Relaxed structures: Hg2SiS4

Films of Hg2SiS4 with (101) faces were cut to different thicknesses. Each has the bulk's composition, and bare surfaces. Indices refer to the conventional cell of the ordered crystal (I-42m). The in-plane lattice was held at the bulk's, and all atoms relaxed.

The (101) surface of Hg2SiS4 (I-42m), 5.0 Å film, relaxed in HSE06 (VASP):
7
Lattice="5.9331 0 0 -2.9665 5.7944 0 0 0 16.3158" pbc="T T F"
S 1.827 2.263 6.434
S -1.855 4.402 7.295
Hg 0.058 1.185 7.61
Si 2.907 2.818 8.158
Hg 0.058 4.451 8.706
S 4.078 1.234 9.021
S 1.827 3.373 9.882

The (101) surface of Hg2SiS4 (I-42m), 5.0 Å film, relaxed in PBEsol (VASP):
7
Lattice="5.8306 0 0 -2.9153 5.7526 0 0 0 16.3158" pbc="T T F"
S 1.788 2.231 6.422
S -1.823 4.376 7.231
Hg 0.066 1.141 7.654
Si 2.854 2.798 8.158
Hg 0.066 4.454 8.661
S 4.007 1.22 9.085
S 1.788 3.364 9.894

The (101) surface of Hg2SiS4 (I-42m), 5.0 Å film, relaxed in r2SCAN (VASP):
7
Lattice="5.9168 0 0 -2.9584 5.7855 0 0 0 16.3158" pbc="T T F"
S 1.829 2.225 6.436
S -1.852 4.384 7.248
Hg 0.05 1.189 7.641
Si 2.904 2.814 8.158
Hg 0.05 4.438 8.675
S 4.065 1.243 9.068
S 1.829 3.402 9.879

The (101) surface of Hg2SiS4 (I-42m), 10.1 Å film, relaxed in HSE06 (VASP):
14
Lattice="5.9331 0 0 -2.9665 5.7944 0 0 0 21.3422" pbc="T T F"
S 1.902 2.387 6.326
Hg 0.106 1.314 7.439
S -1.778 4.479 7.466
Si 2.938 2.868 8.091
S 4.158 1.283 8.892
Hg -0.091 4.777 9.239
S 1.666 3.096 9.796
S -1.3 5.358 11.546
Hg 2.875 3.677 12.103
S 4.158 1.376 12.45
Si -0.029 5.585 13.251
Hg 0.106 1.346 13.903
S 1.188 3.975 13.877
S 1.902 0.273 15.016

The (101) surface of Hg2SiS4 (I-42m), 10.1 Å film, relaxed in PBEsol (VASP):
14
Lattice="5.8306 0 0 -2.9153 5.7526 0 0 0 21.3422" pbc="T T F"
S 1.873 2.328 6.331
Hg 0.134 1.201 7.502
S -1.714 4.435 7.452
Si 2.881 2.835 8.107
S 4.113 1.289 8.994
Hg -0.112 4.816 9.299
S 1.571 3.031 9.804
S -1.344 5.362 11.538
Hg 2.803 3.577 12.044
S 4.113 1.351 12.348
Si -0.034 5.558 13.236
Hg 0.134 1.439 13.84
S 1.201 3.958 13.891
S 1.873 0.312 15.012

The (101) surface of Hg2SiS4 (I-42m), 10.1 Å film, relaxed in r2SCAN (VASP):
14
Lattice="5.9168 0 0 -2.9584 5.7855 0 0 0 21.3422" pbc="T T F"
S 1.909 2.351 6.323
Hg 0.097 1.32 7.45
S -1.783 4.457 7.446
Si 2.929 2.844 8.099
S 4.154 1.269 8.925
Hg -0.089 4.736 9.209
S 1.659 3.065 9.812
S -1.3 5.375 11.53
Hg 2.87 3.705 12.133
S 4.154 1.387 12.417
Si -0.029 5.597 13.243
Hg 0.097 1.336 13.892
S 1.175 3.984 13.896
S 1.909 0.304 15.02

The (101) surface of Hg2SiS4 (I-42m), 15.1 Å film, relaxed in HSE06 (VASP):
21
Lattice="5.9331 0 0 -2.9665 5.7944 0 0 0 26.3686" pbc="T T F"
S 1.937 2.371 6.299
Hg 0.135 1.311 7.428
S -1.742 4.488 7.439
Si 2.966 2.883 8.057
S 4.191 1.316 8.894
Hg -0.105 4.853 9.266
S 1.657 3.111 9.737
S -1.335 5.42 11.505
Hg 2.934 3.558 11.954
S 4.219 1.412 12.585
Si -0.05 5.636 13.184
S 1.252 4.065 13.784
Hg -0.032 1.92 14.414
S 1.632 0.057 14.864
S 4.624 2.366 16.632
Hg 2.862 0.624 17.102
S 1.224 4.162 17.475
Si 0 2.595 18.311
S 1.224 0.989 18.93
Hg 3.102 4.166 18.941
S -1.03 3.106 20.07

The (101) surface of Hg2SiS4 (I-42m), 15.1 Å film, relaxed in PBEsol (VASP):
21
Lattice="5.8306 0 0 -2.9153 5.7526 0 0 0 26.3686" pbc="T T F"
S 1.925 2.324 6.332
S -1.677 4.475 7.447
Hg 0.17 1.237 7.529
Si 2.919 2.875 8.102
S 4.157 1.356 9.037
Hg -0.102 4.913 9.319
S 1.568 3.077 9.766
S -1.385 5.432 11.505
Hg 2.87 3.498 11.936
S 4.169 1.396 12.561
Si -0.075 5.595 13.184
S 1.254 4.042 13.807
Hg -0.045 1.94 14.433
S 1.531 0.006 14.864
S 4.483 2.361 16.603
Hg 2.813 0.525 17.05
S 1.242 4.082 17.332
Si 0.004 2.563 18.267
Hg 3.085 4.201 18.84
S 1.238 0.963 18.921
S -0.991 3.113 20.036

The (101) surface of Hg2SiS4 (I-42m), 15.1 Å film, relaxed in r2SCAN (VASP):
21
Lattice="5.9168 0 0 -2.9584 5.7855 0 0 0 26.3686" pbc="T T F"
S 1.953 2.319 6.303
S -1.741 4.465 7.422
Hg 0.131 1.317 7.455
Si 2.961 2.862 8.069
S 4.194 1.317 8.951
Hg -0.112 4.846 9.256
S 1.637 3.087 9.743
S -1.346 5.443 11.498
Hg 2.931 3.562 11.953
S 4.213 1.406 12.575
Si -0.056 5.627 13.184
S 1.254 4.063 13.794
Hg -0.027 1.907 14.415
S 1.612 0.026 14.87
S 4.595 2.382 16.626
Hg 2.846 0.623 17.113
S 1.235 4.152 17.418
Si 0.003 2.607 18.299
S 1.217 1.004 18.947
Hg 3.089 4.152 18.913
S -1.005 3.15 20.066
